Relaxed surfaces of HgSmW2O8 (P-1)

Miller indices refer to the conventional cell with roughly a = 5.2 Å, b = 6.7 Å, c = 10.7 Å, alpha = 95.9°, beta = 94.6°, gamma = 68.8°. A slab's termination, or an adsorbate's site, needn't be the most stable one. Unless it was free, the lattice is the bulk crystal's, which may come from another functional.

A (001) slab (4 Hg, 32 O, 4 Sm and 8 W atoms), relaxed in r2SCAN+rVV10 with the first 26 atoms held:
48
Lattice="6.7208 0 0 -3.7472 9.6453 0 0 0 26.0946" pbc="T T F"
O 4.582 0.271 10.732
O 2.708 5.094 10.732
O 2.287 2.281 11.302
O 0.413 7.104 11.302
W 0.559 2.617 11.545
W -1.315 7.44 11.545
O 4.619 3.439 12.058
O 2.745 8.261 12.058
O -0.322 1.414 12.611
O 0.597 4.097 12.628
O -2.196 6.237 12.611
O -1.276 8.92 12.628
Sm 3.92 1.26 12.731
Sm 2.046 6.082 12.731
Sm -1.288 4.556 14.072
Sm -3.162 9.379 14.072
O 2.034 1.718 14.174
O 2.954 4.402 14.192
O 0.16 6.541 14.174
O 1.08 9.224 14.192
O 4.733 2.377 14.744
O 2.86 7.2 14.744
W 2.073 3.198 15.258
W 0.199 8.021 15.258
O 0.345 3.534 15.501
O -1.529 8.357 15.501
Hg -0.276 8.27 8.132
Hg 0.48 5.689 8.441
Hg 3.284 1.173 8.645
O 3.893 3.232 8.993
O 2.148 8.206 8.988
O 0.508 0.872 10.111
O -0.251 3.319 10.139
O -1.456 5.623 10.122
O -2.102 8.115 10.117
W 4.227 4.227 10.442
W 2.437 9.123 10.441
O -0.102 0.758 16.022
O -1.975 5.726 16.073
W 5.053 1.494 16.363
W 2.956 6.472 16.469
O 2.974 2.509 16.617
O 1.038 7.245 16.642
O 4.081 0.073 16.659
O 2.219 4.887 16.777
Hg -1.553 4.291 17.416
O 3.4 7.289 17.901
O 5.405 2.364 17.95

A (011) slab (6 Hg, 48 O, 6 Sm and 12 W atoms), relaxed in r2SCAN+rVV10 with the first 36 atoms held:
72
Lattice="5.1738 0 0 3.2978 12.7966 0 0 0 31.6662" pbc="T T F"
Sm 6.192 7.136 12.082
W 3.691 4.451 12.183
O 7.303 9.221 12.602
O 4.433 10.833 12.626
O 0.778 1.064 12.936
O 5.031 5.33 12.978
O 2.919 3.561 13.524
O 7.138 12.092 13.482
O 2.562 6.589 13.834
O 4.866 8.202 13.858
W 5.18 0.174 14.277
Sm 5.977 10.286 14.378
W 3.501 7.619 14.936
Hg 1.373 3.89 14.951
O 4.199 11.647 15.202
O 4.285 1.257 15.331
O 2.698 9.204 15.388
O 1.725 1.346 15.483
O 4.406 6.764 16.183
O 1.847 6.853 16.335
O 6.731 11.703 16.278
O 5.23 9.26 16.464
W 2.63 0.491 16.73
Hg 4.759 4.22 16.715
Sm 3.452 10.62 17.288
W 6.125 7.936 17.389
O 3.569 1.521 17.832
O 4.563 12.705 17.808
O 3.212 4.548 18.142
O 2.291 8.815 18.185
O 1.1 2.779 18.688
O 5.353 7.046 18.73
O 4.996 10.073 19.04
O 7.3 11.686 19.064
W 2.44 3.659 19.483
Sm 5.113 0.974 19.584
O 6.71 10.615 7.893
O 4.845 8.463 8.168
O 5.518 3.164 8.611
O 2.371 5.022 8.625
W 5.969 9.53 9.056
Sm 3.574 6.826 9.277
Hg 6.582 12.689 9.278
W 1.145 4.229 9.685
O 7.014 8.225 9.885
O 5.368 5.783 10.147
O 4.923 10.553 10.061
O 7.596 10.77 10.419
O 2.108 3.33 10.929
O 4.308 8.262 11.077
O 4.667 3.39 11.181
Hg 2.072 1.012 11.257
O 2.783 5.813 11.282
W 3.464 9.85 11.522
W 5.965 11.056 20.144
O 3.348 2.297 20.384
Hg 4.059 7.098 20.409
O 1.464 4.719 20.485
O 5.121 12.645 20.589
O 4.023 4.78 20.737
O 7.007 10.137 21.247
O 0.763 2.326 21.519
O 4.506 10.354 21.605
O 7.589 12.681 21.781
W 4.986 3.881 21.982
Sm 2.558 1.284 22.39
Hg 2.847 8.217 22.388
W 3.46 11.377 22.61
O 3.76 3.088 23.041
O 5.787 4.946 23.055
O 4.584 12.444 23.498
O 2.719 10.291 23.773

A (01-1) slab (4 Hg, 32 O, 4 Sm and 8 W atoms), relaxed in r2SCAN+rVV10 with the first 22 atoms held:
48
Lattice="5.1738 0 0 -1.5698 11.9323 0 0 0 29.7397" pbc="T T F"
Hg 0.755 2.435 12.653
O 2.935 10.225 12.811
Sm 2.188 7.903 12.934
O 3.732 6.107 13.313
O 0.293 9.313 13.386
W 2.041 11.679 13.515
O 4.382 1.351 13.637
O 0.402 4.142 14.613
O 0.863 6.873 14.732
O 3.017 4.053 14.765
W -0.503 5.648 14.751
O 3.299 8.468 15.008
W -0.509 9.693 14.989
O 1.145 11.288 14.975
O -1.414 11.199 15.127
O 1.349 2.058 16.103
W 2.121 3.662 16.225
O 3.869 6.028 16.354
O 0.43 9.234 16.426
Sm 1.973 7.438 16.805
O 1.226 5.116 16.929
Hg 4.977 0.973 17.087
O 1.763 8.683 7.709
O 3.97 7.309 8.934
W 2.457 8.289 9.202
O 1.308 6.525 9.38
O 3.189 9.91 9.673
O 4.134 5.072 10.564
W -0.088 6.591 10.553
O 1.172 8.566 10.726
Sm -0.417 10.058 11.222
O 3.926 7.87 11.399
Hg 2.499 4.085 11.618
O 0.974 6.19 11.988
O 0.763 11.91 12.277
O 3.399 3.431 17.463
O 3.188 9.151 17.751
Hg 1.663 11.256 18.122
O 0.236 7.471 18.34
Sm -0.595 5.283 18.518
O 2.99 6.775 19.014
W -0.924 8.75 19.187
O 0.028 10.269 19.175
O 0.973 5.431 20.067
O 2.853 8.816 20.359
W 1.705 7.052 20.538
O 0.192 8.032 20.805
O 2.399 6.658 22.031

A (110) slab (6 Hg, 48 O, 6 Sm and 12 W atoms), relaxed in r2SCAN+rVV10:
72
Lattice="6.8376 0 0 -0.4352 10.6948 0 0 0 31.401" pbc="T T F"
O 1.562 1.887 7.924
O 4.364 7.459 8.404
O 3.852 0.488 8.957
W 2.257 1.241 9.339
O 1.815 7.831 9.681
O 3.072 5.353 9.803
W 3.459 7.134 9.814
O 0.981 0.097 10.084
O 2.516 2.627 10.447
Hg 1.193 4.747 10.513
Sm 5.006 10.643 10.527
O 3.817 8.775 10.885
Hg 5.711 4.261 11.41
O 4.75 6.621 11.42
O 3.396 0.545 11.648
Sm 1.609 9.239 11.587
O 6.074 9.099 11.996
O 5.87 1.235 12.432
O 3.957 3.642 12.434
O 1.379 7.098 12.474
W 3.072 2.101 12.612
W 4.864 7.924 12.719
O 1.353 2.385 12.844
O 3.468 8.911 13.341
O 1.034 10.508 13.597
O 3.616 6.292 13.758
W 0.003 0.847 13.895
W 1.915 6.615 14.104
O 5.859 7.509 14.128
O 3.564 1.599 14.263
O 0.991 5.119 14.404
O 5.33 10.372 14.789
O 0.148 2.113 15.116
O 1.554 8.126 15.103
Hg 5.955 4.521 15.238
Sm 2.911 10.196 15.231
Hg 3.756 3.662 16.163
Sm 6.365 8.682 16.17
O 1.32 0.057 16.298
O 2.726 6.07 16.285
O 3.946 8.505 16.612
O 1.882 3.064 16.997
O 6.147 6.584 17.138
O 3.852 0.674 17.273
W 0.958 1.568 17.297
W 2.871 7.336 17.506
O 6.096 1.891 17.643
O 1.404 8.37 17.804
O 5.808 9.966 18.06
O 1.521 5.798 18.557
W 4.847 0.259 18.682
W -0.198 6.082 18.789
O 1.495 1.085 18.928
O 5.754 4.541 18.967
O 3.841 6.948 18.969
O 3.202 9.779 19.405
O 6.315 7.638 19.753
Sm 0.83 9.639 19.814
O 4.962 1.562 19.981
Hg 4 3.922 19.991
O 5.459 10.103 20.516
Hg 1.68 3.436 20.888
Sm 4.27 8.234 20.874
O 0.358 5.556 20.954
O 1.893 8.086 21.318
W 6.252 1.049 21.587
O 6.64 2.83 21.598
O 1.058 0.352 21.72
W 0.616 6.942 22.062
O 5.86 7.695 22.444
O 5.347 0.724 22.997
O 1.311 6.295 23.477
